Relaxed structures: P41212 SiO2(100) on I-42d CuGaSe2(101)

3 cells of SiO2(100) on 3 of CuGaSe2(101), with [001] along [11-1]; the film is strained by +2.9% and −1.0% in the plane and +0.0% along its normal. The learned potential PET-MAD placed the film on the substrate, for up to three pairs of terminations. DFT then relaxed up to 6 Å on each side of the interface, with the rest of the substrate held and the rest of the film rigid, and the same atoms of each slab alone.

The interface (30 Cu, 30 Ga, 96 O, 60 Se and 48 Si atoms), relaxed in r2SCAN+rVV10:
264
Lattice="-2.7971 6.1885 0 -13.9858 -6.1885 0 0 0 57.6" pbc="T T F"
Se -12.968 1.667 6.899
Se -7.374 1.667 6.899
Se -1.78 1.667 6.899
Cu -14.066 -5.806 7.59
Cu -11.269 0.382 7.59
Cu -5.675 0.382 7.59
Cu -14.308 -3.24 8.185
Cu -8.714 -3.24 8.185
Cu -5.917 2.949 8.185
Se -15.28 -0.962 8.482
Se -9.686 -0.962 8.482
Se -4.092 -0.962 8.482
Ga -13.901 1.01 8.991
Ga -8.307 1.01 8.991
Ga -2.712 1.01 8.991
Se -12.566 -3.348 9.736
Se -9.768 2.841 9.736
Se -4.174 2.84 9.736
Ga -11.184 -1.436 10.332
Ga -5.59 -1.436 10.332
Ga -2.793 4.752 10.332
Se -12.591 0.419 10.971
Se -6.996 0.419 10.971
Se -1.402 0.419 10.971
Cu -13.991 -3.923 11.574
Cu -11.194 2.265 11.574
Cu -5.6 2.265 11.574
Se -15.363 -2.063 12.198
Se -9.768 -2.063 12.198
Se -6.971 4.126 12.198
Cu -13.986 -0.2 12.822
Cu -8.392 -0.199 12.822
Cu -2.797 -0.199 12.822
Se -12.587 -4.535 13.426
Se -9.79 1.654 13.426
Se -4.196 1.654 13.426
Ga -11.189 -2.662 14.069
Ga -8.392 3.527 14.069
Ga -2.797 3.527 14.069
Se -12.609 -0.798 14.693
Se -7.015 -0.798 14.693
Se -4.217 5.39 14.693
Ga -13.986 -5.124 15.317
Ga -11.189 1.065 15.317
Ga -5.594 1.065 15.317
Se -9.79 -3.251 15.96
Se -6.993 2.938 15.96
Se -1.399 2.938 15.96
Cu -13.986 -1.397 16.564
Cu -8.392 -1.397 16.564
Cu -5.594 4.791 16.564
Se -15.363 0.466 17.188
Se -9.768 0.466 17.188
Se -4.174 0.466 17.188
Cu -11.189 -3.859 17.812
Cu -8.392 2.329 17.812
Cu -2.797 2.329 17.812
Se -12.587 -2.006 18.416
Se -6.993 -2.006 18.416
Se -4.196 4.183 18.416
Ga -11.189 -0.133 19.059
Ga -5.594 -0.133 19.059
Ga -2.797 6.055 19.059
Se -12.609 1.73 19.683
Se -7.014 1.73 19.683
Se -1.42 1.73 19.683
Ga -13.986 -2.595 20.307
Ga -8.392 -2.595 20.307
Ga -5.594 3.593 20.307
Se -15.384 -0.722 20.95
Se -9.79 -0.722 20.95
Se -4.196 -0.722 20.95
Cu -13.986 1.131 21.555
Cu -8.392 1.131 21.555
Cu -2.797 1.131 21.555
Se -12.566 -3.194 22.178
Se -9.768 2.994 22.178
Se -4.174 2.994 22.178
Cu -11.189 -1.331 22.802
Cu -5.594 -1.331 22.802
Cu -2.797 4.858 22.802
Se -12.587 0.523 23.407
Se -6.993 0.523 23.407
Se -1.399 0.523 23.407
Ga -13.986 -3.793 24.05
Ga -11.189 2.396 24.05
Ga -5.594 2.396 24.05
Se -15.406 -1.93 24.673
Se -9.812 -1.93 24.673
Se -7.014 4.259 24.673
Ga -13.986 -0.066 25.297
Ga -8.392 -0.066 25.297
Ga -2.797 -0.066 25.297
Se -12.561 -4.382 25.913
Se -9.771 1.812 25.938
Se -4.21 1.807 25.981
Cu -11.23 -2.499 26.519
Cu -8.385 3.673 26.571
Cu -2.763 3.652 26.62
Se -7.043 -0.653 27.184
Se -12.528 -0.625 27.195
Se -4.22 5.482 27.169
Cu -5.999 1.421 27.486
Cu -13.745 -5.29 27.772
Cu -11.067 1.206 27.868
Se -15.127 -3.327 28.205
Se -9.721 -3.086 28.269
Se -7.105 3.174 28.541
Ga -13.962 -1.384 29.041
Ga -8.704 -1.003 28.967
Ga -5.384 4.788 29.232
Ga -3.077 2.734 29.52
Se -15.336 0.406 29.731
Se -9.972 0.782 29.95
Ga -10.944 -4.06 30.092
Se -3.875 0.591 30.216
Ga -8.542 2.687 30.445
Se -7.007 -1.324 30.631
Se -12.294 -2.11 30.759
Se -3.725 4.423 30.885
O -12.746 1.612 31.539
O -7.72 2.849 32.063
Si -3.237 0.481 32.517
O -2.323 5.117 32.502
O -3.768 -1.016 32.705
O -1.66 0.639 32.685
Si -12.645 -3.144 32.815
Si -7.744 -1.545 32.81
O -13.246 -4.617 32.926
Si -9.773 -3.919 32.99
O -8.457 -2.961 32.986
Si -7.627 4.032 33.148
Si -0.134 0.196 33.193
O -11.113 -3.054 33.324
O -8.663 -0.375 33.422
O -4.057 1.54 33.413
O -6.28 -1.478 33.458
O -13.518 -2.074 33.599
O -12.352 1.291 34.239
O -7.131 3.576 34.595
O -3.051 6.052 34.8
Si -9.014 -0.064 34.993
Si -4.314 1.95 34.981
Si -13.817 -2.037 35.185
O -10.59 -0.298 35.234
O -3.978 3.522 35.201
O -8.522 1.438 35.334
O -15.386 -2.271 35.353
O -5.832 1.567 35.418
Si -12.037 0.373 35.517
Si -7.222 2.361 35.632
Si -2.834 4.63 35.563
O -13.293 -0.615 35.712
O -12.938 -3.174 35.932
O -8.191 -1.104 35.913
O -3.397 1 35.899
O -11.94 1.071 36.959
O -7.354 2.967 37.116
O -2.839 5.005 37.136
Si -12.488 -3.455 37.463
Si -7.826 -1.392 37.463
Si -3.164 0.671 37.463
O -10.893 -3.264 37.659
O -6.231 -1.201 37.659
O -1.57 0.862 37.659
O -12.918 -4.973 37.804
O -8.256 -2.91 37.804
O -3.594 -0.848 37.804
Si -9.473 -3.954 38.005
Si -4.811 -1.891 38.005
Si -0.149 0.171 38.005
O -13.291 -2.42 38.407
O -8.629 -0.357 38.407
O -3.967 1.705 38.407
O -12.276 1.749 39.543
O -7.614 3.812 39.543
O -2.952 5.875 39.543
Si -13.676 -2.102 39.94
Si -9.014 -0.039 39.94
Si -4.352 2.023 39.94
O -15.27 -2.292 40.136
O -10.608 -0.23 40.136
O -5.946 1.833 40.136
O -13.246 -0.584 40.281
O -8.584 1.479 40.281
O -3.922 3.541 40.281
Si -12.03 0.46 40.482
Si -7.368 2.523 40.482
Si -2.706 4.586 40.482
O -12.872 -3.135 40.883
O -8.21 -1.073 40.883
O -3.548 0.99 40.883
O -12.023 0.944 42.02
O -7.361 3.007 42.02
O -2.699 5.07 42.02
Si -12.488 -3.455 42.416
Si -7.826 -1.392 42.416
Si -3.164 0.671 42.416
O -10.893 -3.264 42.612
O -6.231 -1.201 42.612
O -1.57 0.862 42.612
O -12.918 -4.973 42.757
O -8.256 -2.91 42.757
O -3.594 -0.848 42.757
Si -9.473 -3.954 42.958
Si -4.811 -1.891 42.958
Si -0.149 0.171 42.958
O -13.291 -2.42 43.36
O -8.629 -0.357 43.36
O -3.967 1.705 43.36
O -12.276 1.749 44.496
O -7.614 3.812 44.496
O -2.952 5.875 44.496
Si -13.676 -2.102 44.893
Si -9.014 -0.039 44.893
Si -4.352 2.023 44.893
O -15.27 -2.292 45.089
O -10.608 -0.23 45.089
O -5.946 1.833 45.089
O -13.246 -0.584 45.234
O -8.584 1.479 45.234
O -3.922 3.541 45.234
Si -12.03 0.46 45.434
Si -7.368 2.523 45.434
Si -2.706 4.586 45.434
O -12.872 -3.135 45.836
O -8.21 -1.073 45.836
O -3.548 0.99 45.836
O -12.047 0.937 46.983
O -7.385 3 46.983
O -2.723 5.062 46.983
Si -12.544 -3.429 47.39
Si -7.882 -1.366 47.39
Si -3.22 0.696 47.39
O -10.943 -3.272 47.609
O -6.281 -1.209 47.609
O -1.619 0.854 47.609
O -12.978 -4.957 47.7
O -8.316 -2.894 47.7
O -3.654 -0.831 47.7
Si -9.513 -3.936 47.894
Si -4.851 -1.873 47.894
Si -0.189 0.19 47.894
O -13.359 -2.361 48.281
O -8.697 -0.298 48.281
O -4.035 1.764 48.281
O -12.259 1.643 49.422
O -7.597 3.705 49.422
O -2.935 5.768 49.422
Si -13.504 -2.384 49.94
Si -8.842 -0.321 49.94
Si -11.972 0.181 49.923
Si -4.18 1.742 49.94
Si -7.31 2.244 49.923
Si -2.648 4.306 49.923
O -15.18 -2.366 50.17
O -10.518 -0.303 50.17
O -5.856 1.759 50.17
O -13.184 -0.738 50.27
O -8.522 1.325 50.27
O -3.86 3.388 50.27
O -12.723 -3.463 50.677
O -8.061 -1.4 50.677
O -3.399 0.663 50.677

The strained slab of P41212 SiO2(100) alone (96 O and 48 Si atoms), relaxed in r2SCAN+rVV10:
144
Lattice="-2.7971 6.1885 0 -13.9858 -6.1885 0 0 0 32" pbc="T T F"
O -12.032 0.528 6.872
O -7.367 2.59 6.874
O -2.708 4.652 6.874
O -13.031 -5.117 7.168
O -8.369 -3.054 7.167
O -3.706 -0.991 7.167
O -10.897 -3.465 7.259
O -6.234 -1.404 7.257
O -1.573 0.66 7.258
Si -12.41 -3.732 7.479
Si -7.748 -1.67 7.479
Si -3.086 0.393 7.479
Si -12.24 1.885 7.53
Si -7.577 3.948 7.531
Si -2.916 6.01 7.53
O -13.303 -2.559 8.015
O -8.64 -0.496 8.014
O -3.978 1.567 8.015
O -12.215 1.874 9.196
O -7.554 3.937 9.196
O -2.892 6 9.196
Si -13.664 -2.062 9.538
Si -9.002 0.001 9.538
Si -4.34 2.064 9.538
O -15.234 -2.244 9.777
O -13.193 -0.551 9.79
O -10.572 -0.181 9.777
O -8.532 1.512 9.79
O -5.91 1.882 9.777
O -3.87 3.575 9.79
Si -12.003 0.522 10.051
Si -7.341 2.584 10.051
Si -2.679 4.647 10.051
O -12.838 -3.114 10.454
O -8.176 -1.051 10.454
O -3.514 1.012 10.454
O -12.047 0.93 11.618
O -7.385 2.992 11.618
O -2.724 5.055 11.618
Si -12.493 -3.455 11.998
Si -7.831 -1.392 11.998
Si -3.169 0.671 11.998
O -10.899 -3.264 12.194
O -6.237 -1.201 12.194
O -1.575 0.862 12.194
O -12.923 -4.973 12.339
O -8.261 -2.91 12.339
O -3.6 -0.847 12.339
Si -9.478 -3.954 12.54
Si -4.816 -1.891 12.54
Si -0.154 0.172 12.54
O -13.296 -2.42 12.942
O -8.634 -0.357 12.942
O -3.972 1.705 12.942
O -12.281 1.749 14.078
O -7.619 3.812 14.078
O -2.957 5.875 14.078
Si -13.682 -2.102 14.475
Si -9.02 -0.039 14.475
Si -4.358 2.023 14.475
O -15.275 -2.292 14.671
O -10.614 -0.23 14.671
O -5.952 1.833 14.671
O -13.251 -0.584 14.816
O -8.589 1.479 14.816
O -3.927 3.542 14.816
Si -12.035 0.46 15.016
Si -7.373 2.523 15.016
Si -2.711 4.586 15.016
O -12.877 -3.135 15.418
O -8.215 -1.073 15.418
O -3.553 0.99 15.418
O -12.028 0.944 16.554
O -7.366 3.007 16.554
O -2.704 5.07 16.554
Si -12.493 -3.455 16.951
Si -7.831 -1.392 16.951
Si -3.169 0.671 16.951
O -10.899 -3.264 17.147
O -6.237 -1.201 17.147
O -1.575 0.862 17.147
O -12.923 -4.973 17.291
O -8.261 -2.91 17.291
O -3.6 -0.847 17.291
Si -9.478 -3.954 17.493
Si -4.816 -1.891 17.493
Si -0.154 0.172 17.493
O -13.296 -2.42 17.895
O -8.634 -0.357 17.895
O -3.972 1.705 17.895
O -12.281 1.749 19.03
O -7.619 3.812 19.03
O -2.957 5.875 19.03
Si -13.682 -2.102 19.427
Si -9.02 -0.039 19.427
Si -4.358 2.023 19.427
O -15.275 -2.292 19.623
O -10.614 -0.23 19.623
O -5.952 1.833 19.623
O -13.251 -0.584 19.769
O -8.589 1.479 19.769
O -3.927 3.542 19.769
Si -12.035 0.46 19.969
Si -7.373 2.523 19.969
Si -2.711 4.586 19.969
O -12.877 -3.135 20.37
O -8.215 -1.073 20.37
O -3.553 0.99 20.37
O -12.053 0.937 21.518
O -7.391 3 21.518
O -2.729 5.062 21.518
Si -12.549 -3.429 21.924
Si -7.887 -1.366 21.924
Si -3.225 0.696 21.924
O -10.948 -3.272 22.144
O -6.286 -1.209 22.144
O -1.625 0.854 22.144
O -12.983 -4.957 22.235
O -8.321 -2.894 22.235
O -3.659 -0.831 22.235
Si -9.518 -3.936 22.429
Si -4.856 -1.873 22.429
Si -0.195 0.19 22.429
O -13.364 -2.361 22.816
O -8.702 -0.298 22.816
O -4.04 1.765 22.816
O -12.264 1.643 23.957
O -7.602 3.705 23.957
O -2.94 5.768 23.957
Si -13.509 -2.384 24.475
Si -8.847 -0.321 24.475
Si -11.978 0.181 24.457
Si -4.185 1.742 24.475
Si -7.316 2.244 24.457
Si -2.654 4.306 24.457
O -15.185 -2.366 24.704
O -10.524 -0.303 24.704
O -5.862 1.759 24.704
O -13.189 -0.738 24.805
O -8.527 1.325 24.805
O -3.865 3.388 24.805
O -12.728 -3.462 25.212
O -8.066 -1.4 25.212
O -3.404 0.663 25.212

The interface (30 Cu, 30 Ga, 96 O, 60 Se and 48 Si atoms), relaxed in r2SCAN+rVV10:
264
Lattice="-2.7971 6.1885 0 -13.9858 -6.1885 0 0 0 57.6" pbc="T T F"
Se -15.368 -0.883 6.931
Se -9.774 -0.883 6.931
Se -4.179 -0.883 6.931
Se -12.672 -3.274 7.942
Se -9.874 2.914 7.942
Se -4.28 2.914 7.942
Ga -14.379 0.838 8.119
Ga -8.784 0.838 8.119
Ga -3.19 0.838 8.119
Ga -11.201 -1.532 8.716
Ga -5.606 -1.532 8.716
Ga -2.809 4.657 8.716
Se -12.502 0.423 9.495
Se -6.907 0.423 9.495
Se -1.313 0.423 9.495
Cu -13.873 -3.852 9.935
Cu -11.076 2.336 9.935
Cu -5.482 2.336 9.935
Se -15.382 -2.083 10.633
Se -9.787 -2.083 10.633
Se -6.99 4.105 10.633
Cu -14.018 -0.21 11.248
Cu -8.424 -0.21 11.248
Cu -2.829 -0.21 11.248
Se -12.592 -4.522 11.867
Se -9.795 1.666 11.867
Se -4.201 1.666 11.867
Ga -11.189 -2.662 12.508
Ga -8.392 3.527 12.508
Ga -2.797 3.527 12.508
Se -12.609 -0.798 13.131
Se -7.015 -0.798 13.131
Se -4.217 5.39 13.131
Ga -13.986 -5.124 13.755
Ga -11.189 1.065 13.755
Ga -5.594 1.065 13.755
Se -9.79 -3.251 14.398
Se -6.993 2.938 14.398
Se -1.399 2.938 14.398
Cu -13.986 -1.397 15.003
Cu -8.392 -1.397 15.003
Cu -5.594 4.791 15.003
Se -15.363 0.466 15.627
Se -9.768 0.466 15.627
Se -4.174 0.466 15.627
Cu -11.189 -3.859 16.25
Cu -8.392 2.329 16.25
Cu -2.797 2.329 16.25
Se -12.587 -2.006 16.855
Se -6.993 -2.006 16.855
Se -4.196 4.183 16.855
Ga -11.189 -0.133 17.498
Ga -5.594 -0.133 17.498
Ga -2.797 6.055 17.498
Se -12.609 1.73 18.122
Se -7.014 1.73 18.122
Se -1.42 1.73 18.122
Ga -13.986 -2.595 18.745
Ga -8.392 -2.595 18.745
Ga -5.594 3.593 18.745
Se -15.384 -0.722 19.388
Se -9.79 -0.722 19.388
Se -4.196 -0.722 19.388
Cu -13.986 1.131 19.993
Cu -8.392 1.131 19.993
Cu -2.797 1.131 19.993
Se -12.566 -3.194 20.617
Se -9.768 2.994 20.617
Se -4.174 2.994 20.617
Cu -11.189 -1.331 21.241
Cu -5.594 -1.331 21.241
Cu -2.797 4.858 21.241
Se -12.587 0.523 21.845
Se -6.993 0.523 21.845
Se -1.399 0.523 21.845
Ga -13.986 -3.793 22.488
Ga -11.189 2.396 22.488
Ga -5.594 2.396 22.488
Se -15.406 -1.93 23.112
Se -9.812 -1.93 23.112
Se -7.014 4.259 23.112
Ga -13.986 -0.066 23.736
Ga -8.392 -0.066 23.736
Ga -2.797 -0.066 23.736
Se -12.587 -4.382 24.379
Se -9.79 1.806 24.379
Se -4.196 1.806 24.379
Cu -11.189 -2.529 24.983
Cu -8.392 3.66 24.983
Cu -2.797 3.66 24.983
Se -12.566 -0.665 25.607
Se -6.971 -0.665 25.607
Se -4.174 5.523 25.607
Cu -14.019 -4.971 26.207
Cu -11.173 1.167 26.225
Cu -5.506 1.134 26.307
Se -6.913 3.039 26.745
Se -9.784 -3.176 26.836
Se -1.417 3.061 26.842
Ga -14.106 -1.119 27.413
Ga -8.365 -1.336 27.485
Ga -5.571 4.916 27.496
Se -12.696 -5.475 28.139
Se -9.76 0.548 28.062
Se -4.287 0.47 28.27
Ga -8.218 2.316 28.625
Ga -11.33 -3.511 28.675
Ga -2.801 2.354 28.754
Se -12.567 -1.51 29.223
Se -3.939 4.429 29.261
Se -7.004 -2.13 29.423
Cu -11.003 0.102 30.039
Cu -6.135 -0.094 30.226
Cu -14.417 -2.415 30.305
Cu -16.094 -0.338 30.264
Se -1.259 1.599 30.52
Se -6.958 2.01 30.582
Se -10.54 -4.038 30.842
Cu -8.215 -3.558 30.775
Cu -5.284 3.715 30.897
O -14.978 -0.995 31.701
O -10.333 1.003 31.653
Si -11.463 -2.732 32.534
O -13.072 -2.622 32.573
Si -6.743 -0.177 32.621
O -8.319 -0.458 32.666
Si -2.111 1.741 32.69
O -5.329 3.7 32.735
O -10.79 -1.298 32.751
Si -9.87 0.045 32.839
O -3.701 1.537 32.784
Si -14.509 -1.871 32.949
O -6.247 1.197 33.269
O -1.639 3.166 33.262
O -5.966 -1.386 33.372
Si -5.035 2.296 33.388
O -1.321 0.565 33.452
O -10.895 -3.772 33.616
O -9.986 0.646 34.34
O -14.272 -1.129 34.359
Si -5.6 -1.772 34.931
Si -0.939 0.318 35.013
O -4.899 2.539 34.984
Si -10.297 -3.816 35.107
O -13.331 -5.636 35.176
O -8.709 -3.564 35.155
O -4.008 -1.669 35.175
O -8.884 2.894 35.178
Si -10.098 1.856 35.41
O -4.177 5.022 35.438
Si -14.696 -0.11 35.531
O -13.474 0.931 35.691
Si -5.362 3.945 35.65
O -11.074 -2.67 35.916
O -6.407 -0.76 35.915
O -1.752 1.383 35.912
O -10.05 1.329 36.94
O -14.808 -0.745 36.997
O -5.455 3.559 37.213
Si -11.469 -2.451 37.453
Si -6.807 -0.388 37.453
Si -2.145 1.675 37.453
O -13.063 -2.642 37.648
O -8.401 -0.579 37.648
O -3.739 1.484 37.648
O -11.038 -0.933 37.793
O -6.376 1.13 37.793
O -1.714 3.193 37.793
Si -14.484 -1.952 37.995
Si -9.822 0.111 37.995
Si -5.16 2.174 37.995
O -10.665 -3.485 38.396
O -6.003 -1.423 38.396
O -1.341 0.64 38.396
O -14.477 -1.467 39.532
O -9.815 0.596 39.532
O -5.154 2.659 39.532
Si -10.28 -3.804 39.929
Si -5.618 -1.741 39.929
Si -0.956 0.322 39.929
O -13.348 -5.676 40.125
O -8.686 -3.613 40.125
O -4.024 -1.55 40.125
O -13.508 0.867 40.271
O -8.846 2.93 40.271
O -4.184 4.992 40.271
Si -14.723 -0.178 40.471
Si -10.062 1.885 40.471
Si -5.4 3.948 40.471
O -11.085 -2.77 40.872
O -6.423 -0.708 40.872
O -1.761 1.355 40.872
O -14.73 -0.661 42.009
O -10.068 1.401 42.009
O -5.407 3.464 42.009
Si -11.469 -2.451 42.405
Si -6.807 -0.388 42.405
Si -2.145 1.675 42.405
O -13.063 -2.642 42.601
O -8.401 -0.579 42.601
O -3.739 1.484 42.601
O -11.038 -0.933 42.746
O -6.376 1.13 42.746
O -1.714 3.193 42.746
Si -14.484 -1.952 42.947
Si -9.822 0.111 42.947
Si -5.16 2.174 42.947
O -10.665 -3.485 43.349
O -6.003 -1.423 43.349
O -1.341 0.64 43.349
O -14.477 -1.467 44.485
O -9.815 0.596 44.485
O -5.154 2.659 44.485
Si -10.28 -3.804 44.882
Si -5.618 -1.741 44.882
Si -0.956 0.322 44.882
O -13.348 -5.676 45.078
O -8.686 -3.613 45.078
O -4.024 -1.55 45.078
O -13.508 0.867 45.223
O -8.846 2.93 45.223
O -4.184 4.992 45.223
Si -14.723 -0.178 45.424
Si -10.062 1.885 45.424
Si -5.4 3.948 45.424
O -11.085 -2.77 45.825
O -6.423 -0.708 45.825
O -1.761 1.355 45.825
O -14.706 -0.654 46.973
O -10.044 1.409 46.973
O -5.382 3.472 46.973
Si -11.412 -2.477 47.379
Si -6.75 -0.414 47.379
Si -2.088 1.649 47.379
O -13.013 -2.634 47.598
O -8.351 -0.571 47.598
O -3.689 1.491 47.598
O -10.978 -0.949 47.689
O -6.316 1.114 47.689
O -1.655 3.177 47.689
Si -14.443 -1.97 47.883
Si -9.781 0.093 47.883
Si -5.119 2.155 47.883
O -10.597 -3.545 48.27
O -5.935 -1.482 48.27
O -1.273 0.581 48.27
O -14.494 -1.36 49.411
O -9.833 0.703 49.411
O -5.171 2.766 49.411
Si -10.452 -3.522 49.929
Si -5.79 -1.459 49.929
Si -14.781 0.102 49.912
Si -1.129 0.604 49.929
Si -10.119 2.165 49.912
Si -5.457 4.227 49.912
O -13.438 -5.602 50.159
O -8.776 -3.54 50.159
O -4.114 -1.477 50.159
O -13.57 1.02 50.259
O -8.908 3.083 50.259
O -4.246 5.146 50.259
O -11.233 -2.443 50.666
O -6.572 -0.381 50.666
O -1.91 1.682 50.666

The interface (30 Cu, 30 Ga, 96 O, 60 Se and 48 Si atoms), relaxed in r2SCAN+rVV10:
264
Lattice="-2.7971 6.1885 0 -13.9858 -6.1885 0 0 0 60.48" pbc="T T F"
Se -12.968 1.667 7.731
Se -7.374 1.667 7.731
Se -1.78 1.667 7.731
Cu -14.066 -5.806 8.421
Cu -11.269 0.382 8.421
Cu -5.675 0.382 8.421
Cu -14.308 -3.24 9.016
Cu -8.714 -3.24 9.016
Cu -5.917 2.949 9.016
Se -15.28 -0.962 9.313
Se -9.686 -0.962 9.313
Se -4.092 -0.962 9.313
Ga -13.901 1.01 9.822
Ga -8.307 1.01 9.822
Ga -2.712 1.01 9.822
Se -12.566 -3.348 10.567
Se -9.768 2.841 10.567
Se -4.174 2.84 10.567
Ga -11.184 -1.436 11.164
Ga -5.59 -1.436 11.164
Ga -2.793 4.752 11.164
Se -12.591 0.419 11.802
Se -6.996 0.419 11.802
Se -1.402 0.419 11.802
Cu -13.991 -3.923 12.406
Cu -11.194 2.265 12.406
Cu -5.6 2.265 12.406
Se -15.363 -2.063 13.029
Se -9.768 -2.063 13.029
Se -6.971 4.126 13.029
Cu -13.986 -0.2 13.653
Cu -8.392 -0.199 13.653
Cu -2.797 -0.199 13.653
Se -12.587 -4.535 14.257
Se -9.79 1.654 14.257
Se -4.196 1.654 14.257
Ga -11.189 -2.662 14.9
Ga -8.392 3.527 14.9
Ga -2.797 3.527 14.9
Se -12.609 -0.798 15.524
Se -7.015 -0.798 15.524
Se -4.217 5.39 15.524
Ga -13.986 -5.124 16.148
Ga -11.189 1.065 16.148
Ga -5.594 1.065 16.148
Se -9.79 -3.251 16.791
Se -6.993 2.938 16.791
Se -1.399 2.938 16.791
Cu -13.986 -1.397 17.395
Cu -8.392 -1.397 17.395
Cu -5.594 4.791 17.395
Se -15.363 0.466 18.019
Se -9.768 0.466 18.019
Se -4.174 0.466 18.019
Cu -11.189 -3.859 18.643
Cu -8.392 2.329 18.643
Cu -2.797 2.329 18.643
Se -12.587 -2.006 19.248
Se -6.993 -2.006 19.248
Se -4.196 4.183 19.248
Ga -11.189 -0.133 19.891
Ga -5.594 -0.133 19.891
Ga -2.797 6.055 19.891
Se -12.609 1.73 20.514
Se -7.014 1.73 20.514
Se -1.42 1.73 20.514
Ga -13.986 -2.595 21.138
Ga -8.392 -2.595 21.138
Ga -5.594 3.593 21.138
Se -15.384 -0.722 21.781
Se -9.79 -0.722 21.781
Se -4.196 -0.722 21.781
Cu -13.986 1.131 22.386
Cu -8.392 1.131 22.386
Cu -2.797 1.131 22.386
Se -12.566 -3.194 23.01
Se -9.768 2.994 23.01
Se -4.174 2.994 23.01
Cu -11.189 -1.331 23.633
Cu -5.594 -1.331 23.633
Cu -2.797 4.858 23.633
Se -12.587 0.523 24.238
Se -6.993 0.523 24.238
Se -1.399 0.523 24.238
Ga -13.986 -3.793 24.881
Ga -11.189 2.396 24.881
Ga -5.594 2.396 24.881
Se -15.406 -1.93 25.505
Se -9.812 -1.93 25.505
Se -7.014 4.259 25.505
Ga -13.986 -0.066 26.128
Ga -8.392 -0.066 26.128
Ga -2.797 -0.066 26.128
Se -9.817 1.794 26.732
Se -12.591 -4.397 26.807
Se -4.212 1.776 26.798
Cu -5.856 -2.4 27.183
Cu -11.2 -2.538 27.353
Cu -2.732 3.587 27.453
Se -4.104 5.544 27.927
Se -12.567 -0.714 28.061
Se -7.106 -0.643 28.119
Cu -11.166 1.172 28.58
Cu -5.744 1.268 28.675
Cu -13.785 -5.158 28.779
Se -6.915 3.385 28.764
Se -9.769 -3.151 29.175
Se -1.379 2.839 29.347
Ga -2.848 -0.979 29.761
Ga -13.962 -1.481 29.928
Ga -8.579 -1.241 30.112
Se -9.719 0.841 30.446
Ga -7.698 1.987 30.411
Se -4.41 0.678 30.588
Se -15.333 0.299 30.707
Ga -3.269 2.751 30.91
Ga -10.777 -4.335 31.007
Se -4.325 4.716 31.598
Se -12.218 -2.371 31.709
O -12.264 1.018 31.948
O -6.858 2.523 31.883
Se -7.631 -1.759 32.244
O -2.822 2.58 32.979
Si -11.749 0.53 33.374
Si -6.845 2.247 33.44
O -10.247 -0.104 33.471
Si -8.659 -0.336 33.723
Si -13.057 -2.133 33.841
O -7.897 1.086 33.826
O -14.623 -2.544 33.918
O -5.322 1.852 33.906
O -12.8 -0.561 34.036
Si -2.219 3.756 34.079
Si -3.777 1.899 34.227
O -2.615 5.32 34.234
O -7.243 3.566 34.291
O -11.852 1.79 34.387
O -3.268 0.515 34.823
O -12.336 -2.954 35.027
O -8.392 -1.006 35.178
O -3.125 3.016 35.245
Si -7.669 3.688 35.839
Si -2.9 5.799 35.781
O -13.7 -5.015 35.948
Si -12.265 1.697 35.935
O -6.472 -2.703 35.958
O -13.82 1.303 36.146
Si -12.404 -4.062 36.216
O -4.402 5.438 36.242
Si -7.902 -2.023 36.322
Si -3.092 -0.127 36.31
O -4.376 -1.087 36.451
O -9.116 -3.059 36.573
O -15.882 -1.281 36.674
O -11.352 0.586 36.659
O -6.801 2.603 36.672
O -12.487 -3.434 37.7
O -3.099 0.76 37.652
O -7.676 -1.361 37.766
Si -15.649 -1.704 38.205
Si -10.987 0.359 38.205
Si -6.325 2.421 38.205
O -14.055 -1.513 38.4
O -9.393 0.55 38.4
O -4.731 2.612 38.4
O -11.417 -1.16 38.545
O -6.755 0.903 38.545
O -2.094 2.966 38.545
Si -12.634 -2.204 38.746
Si -7.972 -0.141 38.746
Si -3.31 1.922 38.746
O -16.452 -0.67 39.148
O -11.79 1.393 39.148
O -7.128 3.456 39.148
O -12.64 -2.688 40.284
O -7.978 -0.626 40.284
O -3.316 1.437 40.284
Si -12.175 1.711 40.681
Si -7.514 3.774 40.681
Si -2.852 5.837 40.681
O -10.972 -4.667 40.877
O -6.311 -2.605 40.877
O -1.649 -0.542 40.877
O -13.61 -5.022 41.023
O -8.948 -2.959 41.023
O -4.286 -0.896 41.023
Si -12.394 -3.978 41.223
Si -7.732 -1.915 41.223
Si -3.07 0.148 41.223
O -16.033 -1.385 41.624
O -11.371 0.678 41.624
O -6.709 2.741 41.624
O -12.387 -3.494 42.761
O -7.725 -1.431 42.761
O -3.063 0.632 42.761
Si -15.649 -1.704 43.157
Si -10.987 0.359 43.157
Si -6.325 2.421 43.157
O -14.055 -1.513 43.353
O -9.393 0.55 43.353
O -4.731 2.612 43.353
O -11.417 -1.16 43.498
O -6.755 0.903 43.498
O -2.094 2.966 43.498
Si -12.634 -2.204 43.699
Si -7.972 -0.141 43.699
Si -3.31 1.922 43.699
O -16.452 -0.67 44.101
O -11.79 1.393 44.101
O -7.128 3.456 44.101
O -12.64 -2.688 45.237
O -7.978 -0.626 45.237
O -3.316 1.437 45.237
Si -12.175 1.711 45.634
Si -7.514 3.774 45.634
Si -2.852 5.837 45.634
O -10.972 -4.667 45.83
O -6.311 -2.605 45.83
O -1.649 -0.542 45.83
O -13.61 -5.022 45.975
O -8.948 -2.959 45.975
O -4.286 -0.896 45.975
Si -12.394 -3.978 46.175
Si -7.732 -1.915 46.175
Si -3.07 0.148 46.175
O -16.033 -1.385 46.577
O -11.371 0.678 46.577
O -6.709 2.741 46.577
O -12.335 -3.511 47.726
O -7.673 -1.448 47.726
O -3.011 0.615 47.726
Si -15.552 -1.746 48.059
O -13.971 -1.507 48.142
Si -10.89 0.317 48.059
O -9.309 0.556 48.142
Si -6.228 2.38 48.059
O -4.647 2.619 48.142
O -11.354 -1.17 48.466
O -6.692 0.893 48.466
O -2.03 2.956 48.466
Si -12.601 -2.204 48.647
Si -7.939 -0.141 48.647
Si -3.277 1.921 48.647
O -16.221 -0.681 49.113
O -11.559 1.382 49.113
O -6.897 3.445 49.113
Si -9.534 -4.044 50.24
O -12.762 -2.61 50.179
Si -4.872 -1.981 50.24
O -8.1 -0.548 50.179
Si -0.21 0.082 50.24
O -3.438 1.515 50.179
O -11.008 -4.49 50.461
O -6.346 -2.427 50.461
O -1.684 -0.364 50.461
O -13.51 -4.948 50.994
O -8.848 -2.885 50.994
O -4.186 -0.822 50.994
Si -12.338 -3.748 51.293
Si -7.676 -1.685 51.293
Si -3.014 0.377 51.293
O -12.063 -3.393 52.735
O -7.401 -1.33 52.735
O -2.74 0.733 52.735
